Relaxed point defects in Ba4Fe6SeO16 (I-43m)

Each is one defect in a periodic cell, named by the atoms that it adds and removes. Nearby atoms may have rearranged, and its site needn't be the most stable one. Unless it was free, the lattice is the bulk crystal's, which may come from another functional.

One O vacancy (Ba16Fe24O63Se4), relaxed in r2SCAN+rVV10:
107
Lattice="0 9.9876 -9.9876 9.9876 0 -9.9876 -19.9752 -19.9752 19.9752" pbc="T T T"
O 9.955 6.609 -16.567
O 6.609 9.955 -16.567
O 9.955 3.408 -13.366
O 3.408 9.955 -13.366
Ba 2.548 2.548 -12.508
O 4.977 1.628 -11.606
O 1.628 4.977 -11.606
O 1.154 1.154 -10.723
Fe 5.008 2.505 -9.986
O 3.415 3.415 -9.993
O 6.609 3.408 -10.02
Fe 2.505 5.008 -9.986
O 3.408 6.609 -10.02
Se 0.192 0.192 -9.796
O 1.154 -0.735 -8.833
O -0.735 1.154 -8.833
O 4.977 -1.618 -8.36
O 5.007 1.59 -8.397
O -1.618 4.977 -8.36
O 1.59 5.007 -8.397
Ba 2.341 2.341 -7.646
Fe 5.008 0.002 -7.482
Fe 0.002 5.008 -7.482
Ba -2.582 -2.582 -7.385
Ba 2.548 -2.52 -7.44
Ba -2.52 2.548 -7.44
O -0.023 -3.382 -6.588
O -3.382 -0.023 -6.588
O 3.415 -0.005 -6.573
O -0.005 3.415 -6.573
Fe 0.007 -2.489 -4.978
O 1.628 -1.618 -5.01
Fe -2.489 0.007 -4.978
Fe 2.505 0.002 -4.98
O -1.618 1.628 -5.01
O 1.59 1.59 -4.981
Fe 0.002 2.505 -4.98
O -1.616 -1.616 -4.923
O 3.659 -4.434 -4.434
O -4.434 3.659 -4.434
O -0.023 -6.588 -3.382
O -6.588 -0.023 -3.382
O 0.059 -3.349 -3.349
O -3.349 0.059 -3.349
Ba 2.715 -2.724 -2.724
Ba -2.724 2.715 -2.724
Ba -2.582 -7.385 -2.582
Ba -7.385 -2.582 -2.582
Ba -7.462 -7.462 -2.524
Fe 0.007 -4.978 -2.489
Fe -4.978 0.007 -2.489
Ba -2.276 -2.276 -2.276
O -5.001 -8.394 -1.577
O -8.394 -5.001 -1.577
O -1.616 -4.923 -1.616
O -4.923 -1.616 -1.616
O -0.751 -0.751 -0.751
O -8.811 -8.811 -0.695
Fe -4.99 -7.481 0.023
O -6.596 -6.596 -0.025
O -3.382 -6.588 -0.023
Fe -7.481 -4.99 0.023
Fe -2.489 -4.978 0.007
O -6.588 -3.382 -0.023
Fe -4.978 -2.489 0.007
O -3.349 -3.349 0.059
Se -9.792 -9.792 0.196
O -8.811 -10.683 1.176
O -10.683 -8.811 1.176
O -5.001 -11.564 1.593
O -11.564 -5.001 1.593
O -5.04 -8.33 1.657
O -8.33 -5.04 1.657
Ba -7.803 -7.803 2.185
Ba -7.462 -12.512 2.526
Fe -4.99 -9.965 2.507
Ba -12.512 -7.462 2.526
Fe -9.965 -4.99 2.507
Ba -2.724 -2.724 2.715
O -6.596 -10.012 3.391
O -10.012 -6.596 3.391
O -4.434 -4.434 3.659
Se -5.468 -5.468 4.52
O -8.33 -8.33 4.947
Fe -9.995 -12.471 5.011
O -8.394 -11.564 4.987
Fe -12.471 -9.995 5.011
Fe -7.481 -9.965 4.998
O -11.564 -8.394 4.987
Fe -9.965 -7.481 4.998
O -11.645 -11.645 5.086
O -6.126 -14.205 5.77
O -14.205 -6.126 5.77
O -9.917 -13.334 6.641
O -13.334 -9.917 6.641
Fe -9.995 -14.965 7.504
Fe -14.965 -9.995 7.504
Ba -12.26 -12.26 7.715
O -11.645 -14.889 8.33
O -14.889 -11.645 8.33
O -10.748 -10.748 9.227
Fe -12.471 -14.965 9.981
Fe -14.965 -12.471 9.981
O -13.334 -13.334 10.058
O -14.205 -14.205 13.85
O -16.101 -16.101 13.862
Se -15.155 -15.155 14.808
